Relaxed structures from a DFT study of O3 adsorbed on bare rutile TiO2(110)

They can include metastable forms and reference structures, such as a clean host or a free molecule. Learned potentials proposed many of the starting structures, and made any amorphous part.

A slab (H12O81Ti36), relaxed in r2SCAN+rVV10 with the first 54 atoms held:
129
Lattice="10.9719 0 0 3.3121 10.4601 0 0 0 27" pbc="T T F"
H 0.693 0.504 5
H 3.074 2.247 5
H 5.455 3.991 5
H 7.835 5.734 5
H 10.216 7.477 5
H 12.597 9.221 5
H 6.201 1.511 5.433
O 2.484 1.582 5.391
O 4.865 3.325 5.391
H 8.581 3.255 5.433
H 10.962 4.998 5.433
O 7.245 5.068 5.391
H 2.371 6.741 5.433
O 9.626 6.812 5.391
H 4.751 8.485 5.433
O 12.007 8.555 5.391
H 7.132 10.228 5.433
O 3.415 10.299 5.391
O 6.676 0.872 6.001
O 9.057 2.615 6.001
O 11.438 4.358 6.001
O 2.846 6.102 6.001
O 5.227 7.845 6.001
O 7.608 9.588 6.001
Ti 0 0 7.27
Ti 5.486 0 7.27
O 9.032 0.152 7.27
O 4.321 1.591 7.27
Ti 2.381 1.743 7.27
Ti 7.867 1.743 7.27
O 11.413 1.895 7.27
O 6.701 3.335 7.27
Ti 4.761 3.487 7.27
Ti 10.247 3.487 7.27
O 2.821 3.639 7.27
O 9.082 5.078 7.27
Ti 1.656 5.23 7.27
Ti 7.142 5.23 7.27
O 5.202 5.382 7.27
O 11.463 6.821 7.27
Ti 4.037 6.973 7.27
Ti 9.523 6.973 7.27
O 7.583 7.125 7.27
O 2.871 8.565 7.27
Ti 6.417 8.717 7.27
Ti 11.903 8.717 7.27
O 9.963 8.869 7.27
O 5.252 10.308 7.27
O 6.676 0.872 8.538
O 9.057 2.615 8.538
O 11.438 4.358 8.538
O 2.846 6.102 8.538
O 5.227 7.845 8.538
O 7.608 9.588 8.538
O 2.401 1.73 9.313
O 4.775 3.467 9.307
O 7.165 5.218 9.304
O 9.545 6.96 9.308
O 11.924 8.702 9.304
O 3.342 10.453 9.309
Ti 5.984 4.316 10.45
O 8.644 0.693 10.547
Ti 1.244 0.843 10.496
Ti 3.599 2.566 10.492
O 4.814 5.922 10.546
Ti 8.373 6.062 10.468
O 7.195 7.664 10.547
Ti 10.756 7.808 10.468
O 9.577 9.408 10.547
Ti 13.143 9.556 10.451
O 4.742 1.027 10.568
O 11.023 2.437 10.557
O 7.12 2.771 10.561
O 2.433 4.181 10.556
O 9.501 4.516 10.564
O 11.883 6.26 10.563
O 3.292 8.003 10.561
O 5.673 9.744 10.57
Ti 6.71 0.838 10.679
Ti 9.088 2.582 10.685
Ti 11.47 4.325 10.687
Ti 2.878 6.068 10.684
Ti 5.259 7.81 10.682
Ti 7.642 9.552 10.682
O 4.783 3.488 11.837
O 7.156 5.224 11.842
O 9.538 6.967 11.846
O 11.918 8.71 11.843
O 3.315 10.451 11.839
O 2.397 1.738 11.863
O 6.703 0.847 12.527
O 9.073 2.596 12.53
O 11.456 4.346 12.53
O 2.868 6.086 12.53
O 5.253 7.814 12.526
O 7.64 9.556 12.525
Ti 4.789 3.478 13.626
Ti 7.161 5.221 13.634
Ti 9.542 6.96 13.64
Ti 11.925 8.703 13.635
Ti 3.324 10.451 13.63
Ti 2.405 1.742 13.712
O 4.331 1.624 13.922
O 11.448 1.834 13.944
O 5.231 10.306 13.902
O 9.073 0.094 13.967
Ti 7.888 1.732 14.013
O 6.696 3.364 13.956
Ti 10.266 3.476 14.013
O 2.884 3.597 13.953
O 9.074 5.105 13.96
Ti 1.674 5.223 14.012
O 5.257 5.332 13.968
O 11.451 6.847 13.963
Ti 4.056 6.96 14.013
O 7.635 7.074 13.973
O 2.857 8.588 13.955
Ti 6.436 8.7 14.002
O 10.009 8.813 13.974
Ti 8.831 10.443 13.998
O 6.684 0.865 15.075
O 9.075 2.602 15.077
O 11.466 4.333 15.076
O 2.867 6.088 15.078
O 5.246 7.84 15.074
O 7.605 9.607 15.075
O 2.284 1.467 15.957
O 3.411 1.249 16.572
O 3.331 0.854 17.734
